Relaxed structures: I-4 Cu2ZnSnSe4(100) on Fd-3m ZnAl2O4(100)

1 cell of Cu2ZnSnSe4(100) on 2 of ZnAl2O4(100), with [010] along [011]; the film is strained by +0.6% and +0.4% in the plane and −0.6% along its normal. The learned potential PET-MAD placed the film on the substrate, for up to three pairs of terminations. DFT then relaxed up to 6 Å on each side of the interface, with the rest of the substrate held and the rest of the film rigid, and the same atoms of each slab alone.

The interface (36 Al, 16 Cu, 72 O, 32 Se, 8 Sn and 26 Zn atoms), relaxed in r2SCAN+rVV10:
190
Lattice="5.7 0 0 0 11.4001 0 0 0 56" pbc="T T F"
O 1.256 3.025 7.153
O 1.256 8.725 7.153
O 4.095 4.468 7.662
O 4.095 10.168 7.662
Al 5.627 3.745 7.829
Al 5.627 9.445 7.829
Zn 2.728 3.066 8.294
Zn 2.728 8.766 8.294
O 5.605 1.133 9.331
O 5.605 6.833 9.331
Al 4.187 5.597 9.39
Al 4.187 11.297 9.39
O 2.794 1.261 9.474
O 0.087 4.39 9.487
O 2.794 6.961 9.474
O 0.087 10.09 9.487
Al 1.339 0.062 9.701
O 2.712 4.457 9.718
Al 1.339 5.763 9.701
O 2.712 10.157 9.718
Zn 5.699 2.673 10.538
Zn 5.699 8.373 10.538
O 4.083 0.008 11.394
O 4.083 5.708 11.394
O 1.557 0.072 11.505
Al 2.865 1.448 11.52
O 1.557 5.772 11.505
Al 2.865 7.148 11.52
O 4.112 2.855 11.646
Al 2.824 4.289 11.556
O 4.112 8.555 11.646
Al 2.824 9.989 11.556
O 1.567 2.847 11.664
O 1.567 8.547 11.664
Zn 5.629 0.003 12.565
Zn 5.629 5.702 12.565
O 2.85 1.587 13.446
O 2.85 4.113 13.446
O 2.85 7.287 13.446
O 2.85 9.813 13.446
Al 1.425 2.85 13.561
Al 4.275 2.85 13.561
Al 1.425 8.55 13.561
Al 4.275 8.55 13.561
O 0 1.587 13.675
O 0 4.113 13.675
O 0 7.287 13.675
O 0 9.813 13.675
Zn 2.85 0 14.568
Zn 2.85 5.7 14.568
O 1.263 2.85 15.461
O 4.437 2.85 15.461
O 1.263 8.55 15.461
O 4.437 8.55 15.461
Al 0 1.425 15.576
Al 0 4.275 15.576
Al 0 7.125 15.576
Al 0 9.975 15.576
O 1.263 0 15.69
O 4.437 0 15.69
O 1.263 5.7 15.69
O 4.437 5.7 15.69
Zn 2.85 2.85 16.584
Zn 2.85 8.55 16.584
O 0 1.263 17.477
O 0 4.437 17.477
O 0 6.963 17.477
O 0 10.137 17.477
Al 1.425 0 17.591
Al 4.275 0 17.591
Al 1.425 5.7 17.591
Al 4.275 5.7 17.591
O 2.85 1.263 17.706
O 2.85 4.437 17.706
O 2.85 6.963 17.706
O 2.85 10.137 17.706
Zn 0 2.85 18.599
Zn 0 8.55 18.599
O 1.587 0 19.492
O 4.113 0 19.492
O 1.587 5.7 19.492
O 4.113 5.7 19.492
Al 2.85 1.425 19.607
Al 2.85 4.275 19.607
Al 2.85 7.125 19.607
Al 2.85 9.975 19.607
O 1.587 2.85 19.721
O 4.113 2.85 19.721
O 1.587 8.55 19.721
O 4.113 8.55 19.721
Zn 0.001 5.665 20.59
Zn 5.699 11.341 20.609
O 2.848 1.576 21.521
O 2.853 4.116 21.522
O 2.85 7.279 21.505
O 2.849 9.813 21.523
O 0.023 1.6 21.634
Al 4.267 2.837 21.604
Al 1.438 2.854 21.613
Al 4.27 8.551 21.631
O 0.003 4.098 21.746
O 0.025 7.275 21.659
Al 1.44 8.557 21.652
O 0.015 9.788 21.769
Zn 2.931 5.714 22.643
Zn 2.884 11.36 22.721
Al 0.005 1.353 23.444
O 1.223 2.818 23.537
O 4.442 2.783 23.541
Al 5.682 7.077 23.476
O 4.418 8.455 23.535
O 4.549 0.03 23.611
Al 5.652 4.259 23.645
O 1.236 8.468 23.583
O 4.542 5.694 23.679
Al 5.607 9.944 23.72
O 1.266 0.062 23.858
O 1.314 5.705 23.854
Zn 2.874 2.592 24.647
Zn 2.869 8.434 24.902
Al 1.936 5.531 25.548
O 3.057 10.126 25.551
Al 1.826 11.232 25.625
O 2.742 4.039 25.891
O 2.151 1.486 26.138
O 2.8 6.902 26.141
Se 5.552 4.59 26.348
Se 5.675 9.938 26.31
Sn 1.674 3.03 27.437
Zn 3.98 6.185 27.544
Cu 1.309 8.898 27.904
Cu 4.651 11.319 27.875
Se 5.693 1.653 28.994
Se 0.042 7.211 28.963
Se 2.853 10.253 28.973
Se 2.939 4.57 29.128
Zn 1.433 0.268 30.421
Cu 4.341 3.086 30.398
Cu 1.46 5.9 30.445
Sn 4.339 8.774 30.457
Se 3.003 1.605 31.764
Se 5.683 4.546 31.756
Se 2.803 7.293 31.893
Se 0.098 10.268 31.938
Sn 1.475 3.079 33.248
Cu 1.471 8.779 33.246
Cu 4.322 0.229 33.252
Zn 4.325 5.929 33.251
Se 0.148 7.293 34.608
Se 2.844 10.263 34.563
Se 5.653 1.593 34.715
Se 2.948 4.568 34.76
Zn 1.475 0.229 36.073
Cu 4.321 3.079 36.068
Cu 1.472 5.929 36.074
Sn 4.325 8.779 36.07
Se 2.998 1.593 37.431
Se 5.694 4.563 37.385
Se 2.803 7.293 37.538
Se 0.098 10.268 37.583
Cu 4.322 0.229 38.897
Sn 1.475 3.079 38.892
Zn 4.325 5.929 38.895
Cu 1.471 8.779 38.89
Se 2.844 10.263 40.207
Se 0.148 7.293 40.253
Se 5.653 1.593 40.36
Se 2.948 4.568 40.405
Zn 1.475 0.229 41.718
Cu 4.321 3.079 41.712
Cu 1.472 5.929 41.719
Sn 4.325 8.779 41.715
Se 5.694 4.563 43.03
Se 2.998 1.593 43.075
Se 2.803 7.293 43.182
Se 0.098 10.268 43.227
Sn 1.482 3.079 44.499
Cu 1.437 8.753 44.514
Cu 4.328 0.233 44.604
Zn 4.4 5.992 44.571
Se 2.813 10.194 45.809
Se 0.055 1.611 46.001
Se 5.639 7.537 45.979
Se 3.079 4.428 46.082
Cu 1.528 6.028 46.472
Cu 3.85 2.424 47.135
Zn 1.526 0.154 47.358
Sn 3.752 8.603 47.695
Se 5.179 10.745 48.733
Se 3.378 0.983 48.873

The strained slab of I-4 Cu2ZnSnSe4(100) alone (16 Cu, 32 Se, 8 Sn and 8 Zn atoms), relaxed in r2SCAN+rVV10:
64
Lattice="5.7 0 0 0 11.4001 0 0 0 35.84" pbc="T T F"
Se 5.394 6.97 6.642
Se 3.574 8.623 6.57
Sn 3.957 4.846 7.73
Zn 1.688 7.771 8.044
Cu 4.066 10.073 8.265
Cu 1.716 2.256 8.922
Se 3.289 0.672 9.289
Se 0.151 3.781 9.43
Se 0.245 9.243 9.415
Se 2.987 6.437 9.6
Zn 4.614 2.223 10.821
Cu 4.513 7.864 10.797
Cu 1.636 4.99 10.914
Sn 1.69 10.734 10.895
Se 3.01 3.504 12.206
Se 0.274 6.52 12.181
Se 3.197 9.236 12.323
Se 0.201 0.81 12.368
Cu 1.678 2.171 13.682
Sn 4.525 5.022 13.678
Zn 1.675 7.872 13.681
Cu 4.529 10.722 13.676
Se 3.156 0.806 14.993
Se 0.152 9.236 15.039
Se 0.347 3.536 15.145
Se 3.051 6.511 15.191
Zn 4.525 2.172 16.503
Cu 1.679 5.022 16.498
Cu 4.528 7.872 16.505
Sn 1.675 10.722 16.5
Se 0.306 6.506 17.815
Se 3.002 3.536 17.861
Se 0.201 0.81 18.013
Se 3.197 9.236 17.968
Cu 1.678 2.171 19.327
Sn 4.525 5.022 19.323
Zn 1.675 7.872 19.326
Cu 4.529 10.722 19.32
Se 3.156 0.806 20.637
Se 0.152 9.236 20.683
Se 0.347 3.536 20.79
Se 3.051 6.511 20.835
Zn 4.525 2.172 22.148
Cu 1.679 5.022 22.142
Cu 4.528 7.872 22.149
Sn 1.675 10.722 22.145
Se 3.002 3.536 23.505
Se 0.306 6.506 23.46
Se 3.197 9.236 23.612
Se 0.201 0.81 23.657
Sn 4.518 5.022 24.929
Cu 4.562 10.695 24.945
Cu 1.672 2.175 25.034
Zn 1.6 7.935 25.001
Se 3.187 0.736 26.24
Se 0.244 3.553 26.431
Se 0.361 9.479 26.409
Se 2.921 6.371 26.512
Cu 4.471 7.97 26.902
Cu 2.149 4.367 27.565
Zn 4.473 2.097 27.788
Sn 2.247 10.546 28.125
Se 0.82 1.288 29.163
Se 2.621 2.925 29.303

The interface (36 Al, 16 Cu, 72 O, 32 Se, 8 Sn and 26 Zn atoms), relaxed in r2SCAN+rVV10:
190
Lattice="5.7 0 0 0 11.4001 0 0 0 56" pbc="T T F"
O 1.222 3.282 7.07
O 1.222 8.982 7.07
O 4.199 5.044 7.561
O 4.199 10.744 7.561
Al 5.586 4.091 7.65
Al 5.586 9.791 7.65
Zn 2.373 2.898 8.457
Zn 2.373 8.599 8.457
Al 4.188 5.674 9.283
Al 4.188 11.374 9.283
O 5.65 1.139 9.364
O 0.074 4.367 9.425
O 5.65 6.839 9.364
O 0.074 10.068 9.425
O 2.756 1.27 9.49
O 2.756 6.97 9.49
Al 1.321 0.015 9.71
O 2.735 4.435 9.651
Al 1.321 5.715 9.71
O 2.735 10.135 9.651
Zn 5.686 2.701 10.492
Zn 5.686 8.401 10.492
O 4.08 0.008 11.353
O 4.08 5.708 11.353
O 1.575 0.033 11.498
Al 2.866 1.433 11.516
Al 2.852 4.278 11.516
O 1.575 5.733 11.498
Al 2.866 7.133 11.516
Al 2.852 9.978 11.516
O 1.579 2.838 11.624
O 4.114 2.848 11.616
O 1.579 8.538 11.624
O 4.114 8.548 11.616
Zn 5.621 0 12.53
Zn 5.621 5.7 12.53
O 2.85 1.587 13.415
O 2.85 4.113 13.415
O 2.85 7.287 13.415
O 2.85 9.813 13.415
Al 1.425 2.85 13.529
Al 4.275 2.85 13.529
Al 1.425 8.55 13.529
Al 4.275 8.55 13.529
O 0 1.587 13.644
O 0 4.113 13.644
O 0 7.287 13.644
O 0 9.813 13.644
Zn 2.85 0 14.537
Zn 2.85 5.7 14.537
O 1.263 2.85 15.43
O 4.437 2.85 15.43
O 1.263 8.55 15.43
O 4.437 8.55 15.43
Al 0 1.425 15.544
Al 0 4.275 15.544
Al 0 7.125 15.544
Al 0 9.975 15.544
O 1.263 0 15.659
O 4.437 0 15.659
O 1.263 5.7 15.659
O 4.437 5.7 15.659
Zn 2.85 2.85 16.552
Zn 2.85 8.55 16.552
O 0 1.263 17.445
O 0 4.437 17.445
O 0 6.963 17.445
O 0 10.137 17.445
Al 1.425 0 17.56
Al 4.275 0 17.56
Al 1.425 5.7 17.56
Al 4.275 5.7 17.56
O 2.85 1.263 17.674
O 2.85 4.437 17.674
O 2.85 6.963 17.674
O 2.85 10.137 17.674
Zn 0 2.85 18.567
Zn 0 8.55 18.567
O 1.587 0 19.46
O 4.113 0 19.46
O 1.587 5.7 19.46
O 4.113 5.7 19.46
Al 2.85 1.425 19.575
Al 2.85 4.275 19.575
Al 2.85 7.125 19.575
Al 2.85 9.975 19.575
O 1.587 2.85 19.689
O 4.113 2.85 19.689
O 1.587 8.55 19.689
O 4.113 8.55 19.689
Zn 5.698 5.657 20.589
Zn 0.003 11.342 20.58
O 2.838 1.589 21.461
O 2.834 4.12 21.485
O 2.865 7.277 21.486
O 2.867 9.804 21.491
O 5.694 1.589 21.619
Al 4.247 2.846 21.581
Al 1.416 2.868 21.595
Al 1.441 8.546 21.6
Al 4.298 8.543 21.59
O 5.666 4.088 21.737
O 0.03 7.27 21.676
O 0.025 9.787 21.743
Zn 2.953 0.016 22.583
Zn 2.911 5.692 22.638
Al 0.003 1.354 23.425
O 4.364 2.75 23.531
O 1.224 2.796 23.493
Al 0.01 7.038 23.532
O 1.286 8.469 23.516
O 4.466 8.497 23.523
O 4.534 0.017 23.644
O 1.351 0.036 23.713
Al 5.559 4.194 23.692
O 4.518 5.7 23.66
Al 5.671 9.983 23.735
O 1.313 5.652 23.815
Zn 2.872 8.528 24.572
Zn 2.801 2.667 24.76
O 0.268 10.195 25.517
Al 1.659 11.227 25.527
O 0.071 4.101 25.551
Al 1.46 5.192 25.555
O 2.934 4.373 25.944
O 2.054 1.423 26.001
Se 0.218 7.031 26.433
Se 3.046 9.539 26.642
Sn 4.542 4.837 27.141
Cu 5.268 9.933 27.256
Cu 1.713 2.022 27.827
Zn 1.799 7.988 28.083
Se 0.341 3.477 28.917
Se 3.325 0.744 28.988
Se 3.174 6.308 29.072
Se 0.172 9.259 29.329
Cu 1.67 4.951 30.359
Zn 4.575 2.204 30.472
Cu 4.436 7.708 30.549
Sn 1.794 10.831 30.535
Se 3.023 3.54 31.823
Se 0.363 6.436 31.784
Se 0.226 0.811 32.003
Se 3.222 9.236 31.957
Cu 1.703 2.172 33.317
Sn 4.55 5.022 33.312
Zn 1.7 7.872 33.316
Cu 4.554 10.722 33.31
Se 3.181 0.806 34.627
Se 0.176 9.236 34.673
Se 0.372 3.537 34.78
Se 3.076 6.511 34.825
Zn 4.55 2.172 36.138
Cu 1.704 5.022 36.132
Cu 4.553 7.872 36.139
Sn 1.7 10.723 36.135
Se 0.331 6.506 37.45
Se 3.026 3.537 37.495
Se 0.226 0.811 37.647
Se 3.222 9.236 37.602
Cu 1.703 2.172 38.961
Sn 4.55 5.022 38.957
Zn 1.7 7.872 38.96
Cu 4.554 10.722 38.955
Se 3.181 0.806 40.272
Se 0.176 9.236 40.317
Se 0.372 3.537 40.424
Se 3.076 6.511 40.469
Zn 4.55 2.172 41.782
Cu 1.704 5.022 41.777
Cu 4.553 7.872 41.783
Sn 1.7 10.723 41.779
Se 3.026 3.537 43.14
Se 0.331 6.506 43.094
Se 3.222 9.236 43.246
Se 0.226 0.811 43.291
Sn 4.543 5.022 44.563
Zn 1.625 7.935 44.635
Cu 4.587 10.696 44.579
Cu 1.697 2.176 44.669
Se 3.212 0.737 45.874
Se 0.386 9.48 46.043
Se 0.269 3.554 46.065
Se 2.946 6.371 46.147
Cu 4.496 7.971 46.536
Cu 2.174 4.367 47.199
Zn 4.498 2.097 47.422
Sn 2.272 10.547 47.759
Se 0.845 1.288 48.797
Se 2.646 2.926 48.937

The interface (36 Al, 16 Cu, 72 O, 32 Se, 8 Sn and 26 Zn atoms), relaxed in r2SCAN+rVV10:
190
Lattice="5.7 0 0 0 11.4001 0 0 0 56" pbc="T T F"
O 1.222 3.282 7.019
O 1.222 8.982 7.019
O 4.199 5.044 7.51
O 4.199 10.744 7.51
Al 5.586 4.091 7.599
Al 5.586 9.791 7.599
Zn 2.373 2.898 8.406
Zn 2.373 8.599 8.406
Al 4.188 5.674 9.232
Al 4.188 11.374 9.232
O 5.65 1.139 9.313
O 5.65 6.839 9.313
O 2.756 1.27 9.439
O 0.074 4.367 9.374
O 2.756 6.97 9.439
O 0.074 10.068 9.374
O 2.735 4.435 9.6
O 2.735 10.135 9.6
Al 1.321 0.015 9.659
Al 1.321 5.715 9.659
Zn 5.686 2.701 10.441
Zn 5.686 8.401 10.441
O 4.08 0.008 11.302
O 4.08 5.708 11.302
O 1.575 0.033 11.447
O 1.575 5.733 11.447
Al 2.866 1.433 11.465
Al 2.852 4.278 11.465
Al 2.866 7.133 11.465
Al 2.852 9.978 11.465
O 1.579 2.838 11.573
O 4.114 2.848 11.565
O 1.579 8.538 11.573
O 4.114 8.548 11.565
Zn 5.621 0 12.479
Zn 5.621 5.7 12.479
O 2.85 1.587 13.364
O 2.85 4.113 13.364
O 2.85 7.287 13.364
O 2.85 9.813 13.364
Al 1.425 2.85 13.478
Al 4.275 2.85 13.478
Al 1.425 8.55 13.478
Al 4.275 8.55 13.478
O 0 1.587 13.593
O 0 4.113 13.593
O 0 7.287 13.593
O 0 9.813 13.593
Zn 2.85 0 14.486
Zn 2.85 5.7 14.486
O 1.263 2.85 15.379
O 4.437 2.85 15.379
O 1.263 8.55 15.379
O 4.437 8.55 15.379
Al 0 1.425 15.493
Al 0 4.275 15.493
Al 0 7.125 15.493
Al 0 9.975 15.493
O 1.263 0 15.608
O 4.437 0 15.608
O 1.263 5.7 15.608
O 4.437 5.7 15.608
Zn 2.85 2.85 16.501
Zn 2.85 8.55 16.501
O 0 1.263 17.394
O 0 4.437 17.394
O 0 6.963 17.394
O 0 10.137 17.394
Al 1.425 0 17.509
Al 4.275 0 17.509
Al 1.425 5.7 17.509
Al 4.275 5.7 17.509
O 2.85 1.263 17.623
O 2.85 4.437 17.623
O 2.85 6.963 17.623
O 2.85 10.137 17.623
Zn 0 2.85 18.516
Zn 0 8.55 18.516
O 1.587 0 19.409
O 4.113 0 19.409
O 1.587 5.7 19.409
O 4.113 5.7 19.409
Al 2.85 1.425 19.524
Al 2.85 4.275 19.524
Al 2.85 7.125 19.524
Al 2.85 9.975 19.524
O 1.587 2.85 19.638
O 4.113 2.85 19.638
O 1.587 8.55 19.638
O 4.113 8.55 19.638
Zn 5.699 5.666 20.542
Zn 0.002 11.312 20.529
O 2.853 1.581 21.421
O 2.842 4.116 21.432
O 2.861 7.278 21.44
O 2.863 9.809 21.435
O 5.67 1.577 21.546
Al 1.413 2.859 21.505
Al 4.26 2.863 21.518
O 0.014 7.291 21.611
Al 1.446 8.549 21.586
Al 4.283 8.554 21.553
O 5.68 4.082 21.668
O 0.019 9.785 21.728
Zn 2.984 11.38 22.542
Zn 2.93 5.686 22.596
Al 0.009 1.337 23.34
O 1.249 2.767 23.35
Al 5.668 7.057 23.439
O 4.42 2.768 23.523
O 1.292 8.464 23.534
O 4.419 8.489 23.494
O 1.331 0.029 23.631
O 4.542 5.647 23.603
O 4.548 0.011 23.651
Al 5.692 4.21 23.669
O 1.279 5.732 23.683
Al 5.68 9.932 23.751
Zn 2.808 2.484 24.499
Zn 2.927 8.026 24.727
Al 1.635 11.356 25.408
O 0.487 4.121 25.478
Al 1.35 5.606 25.497
O 0.33 10.205 25.604
O 1.854 1.601 25.837
O 2.817 6.367 25.89
Se 5.489 7.231 26.249
Se 3.273 9.961 26.39
Cu 0.949 3.016 27.073
Sn 1.072 9.064 27.411
Zn 3.736 6.204 27.628
Cu 3.695 0.184 28.225
Se 5.312 4.55 28.675
Se 2.283 1.896 28.815
Se 2.393 7.479 29.147
Se 5.382 10.344 29.175
Cu 0.931 5.899 30.248
Zn 1.141 0.44 30.435
Sn 3.892 3.231 30.367
Cu 3.894 8.843 30.398
Se 5.276 7.359 31.669
Se 2.601 10.381 31.739
Se 2.35 4.693 31.826
Se 5.346 1.718 31.871
Cu 3.869 0.357 33.185
Cu 1.018 3.207 33.178
Zn 3.872 6.057 33.184
Sn 1.022 8.907 33.181
Se 2.391 1.723 34.496
Se 5.395 4.693 34.541
Se 5.2 10.393 34.648
Se 2.495 7.418 34.693
Zn 1.022 0.357 36.006
Sn 3.872 3.207 36.003
Cu 1.019 6.057 36.007
Cu 3.868 8.907 36
Se 5.241 7.423 37.318
Se 2.545 10.393 37.363
Se 5.346 1.718 37.515
Se 2.35 4.693 37.47
Cu 3.869 0.357 38.829
Cu 1.018 3.207 38.823
Zn 3.872 6.057 38.828
Sn 1.022 8.907 38.825
Se 2.391 1.723 40.14
Se 5.395 4.693 40.185
Se 2.495 7.418 40.337
Se 5.2 10.393 40.292
Sn 3.872 3.207 41.647
Cu 3.868 8.907 41.645
Zn 1.022 0.357 41.65
Cu 1.019 6.057 41.651
Se 5.241 7.423 42.962
Se 2.545 10.393 43.008
Se 2.35 4.693 43.114
Se 5.346 1.718 43.16
Cu 3.918 0.284 44.5
Cu 1.039 3.184 44.488
Zn 3.88 6.052 44.496
Sn 1.045 8.889 44.451
Se 2.516 1.791 45.789
Se 5.32 4.608 45.824
Se 2.342 7.282 46.031
Se 5.399 10.484 45.98
Cu 3.87 8.891 46.34
Zn 0.759 1.061 47.145
Cu 1.289 5.402 47.217
Sn 3.822 3.303 47.55
Se 5.154 1.661 48.926
Se 2.545 4.82 49.004

The strained slab of I-4 Cu2ZnSnSe4(100) alone (16 Cu, 32 Se, 8 Sn and 8 Zn atoms), relaxed in r2SCAN+rVV10:
64
Lattice="5.7 0 0 0 11.4001 0 0 0 38.4" pbc="T T F"
Se 2.361 10.532 7.627
Se 5.449 7.346 7.708
Sn 1.094 8.986 9.063
Cu 3.64 11.038 9.424
Zn 4.143 6.747 9.492
Cu 1.07 3.19 10.285
Se 2.585 1.561 10.565
Se 5.208 4.755 10.629
Se 2.38 7.479 10.835
Se 5.309 10.272 10.809
Zn 1.054 0.34 12.12
Cu 0.989 5.946 12.116
Cu 3.872 8.855 12.123
Sn 3.865 3.161 12.167
Se 5.27 7.395 13.455
Se 2.576 10.37 13.504
Se 2.378 4.674 13.607
Se 5.373 1.7 13.652
Cu 3.897 0.339 14.966
Cu 1.046 3.188 14.96
Zn 3.9 6.038 14.965
Sn 1.05 8.888 14.962
Se 2.419 1.704 16.277
Se 5.423 4.674 16.323
Se 5.228 10.374 16.43
Se 2.523 7.4 16.475
Zn 1.05 0.338 17.788
Sn 3.9 3.188 17.785
Cu 1.047 6.039 17.789
Cu 3.896 8.889 17.782
Se 5.269 7.404 19.099
Se 2.573 10.374 19.145
Se 5.373 1.7 19.297
Se 2.378 4.674 19.252
Cu 3.897 0.339 20.611
Cu 1.046 3.188 20.604
Zn 3.9 6.038 20.61
Sn 1.05 8.888 20.607
Se 2.419 1.704 21.922
Se 5.423 4.674 21.967
Se 2.523 7.4 22.119
Se 5.228 10.374 22.074
Zn 1.05 0.338 23.432
Sn 3.9 3.188 23.429
Cu 1.047 6.039 23.433
Cu 3.896 8.889 23.427
Se 5.269 7.404 24.744
Se 2.573 10.374 24.789
Se 5.373 1.7 24.941
Se 2.378 4.674 24.896
Sn 1.073 8.871 26.233
Cu 3.946 0.266 26.282
Cu 1.067 3.166 26.27
Zn 3.908 6.033 26.277
Se 2.544 1.773 27.57
Se 5.348 4.59 27.606
Se 2.37 7.263 27.813
Se 5.427 10.465 27.761
Cu 3.898 8.873 28.121
Zn 0.787 1.042 28.926
Cu 1.317 5.383 28.999
Sn 3.85 3.284 29.332
Se 5.182 1.643 30.707
Se 2.573 4.801 30.786
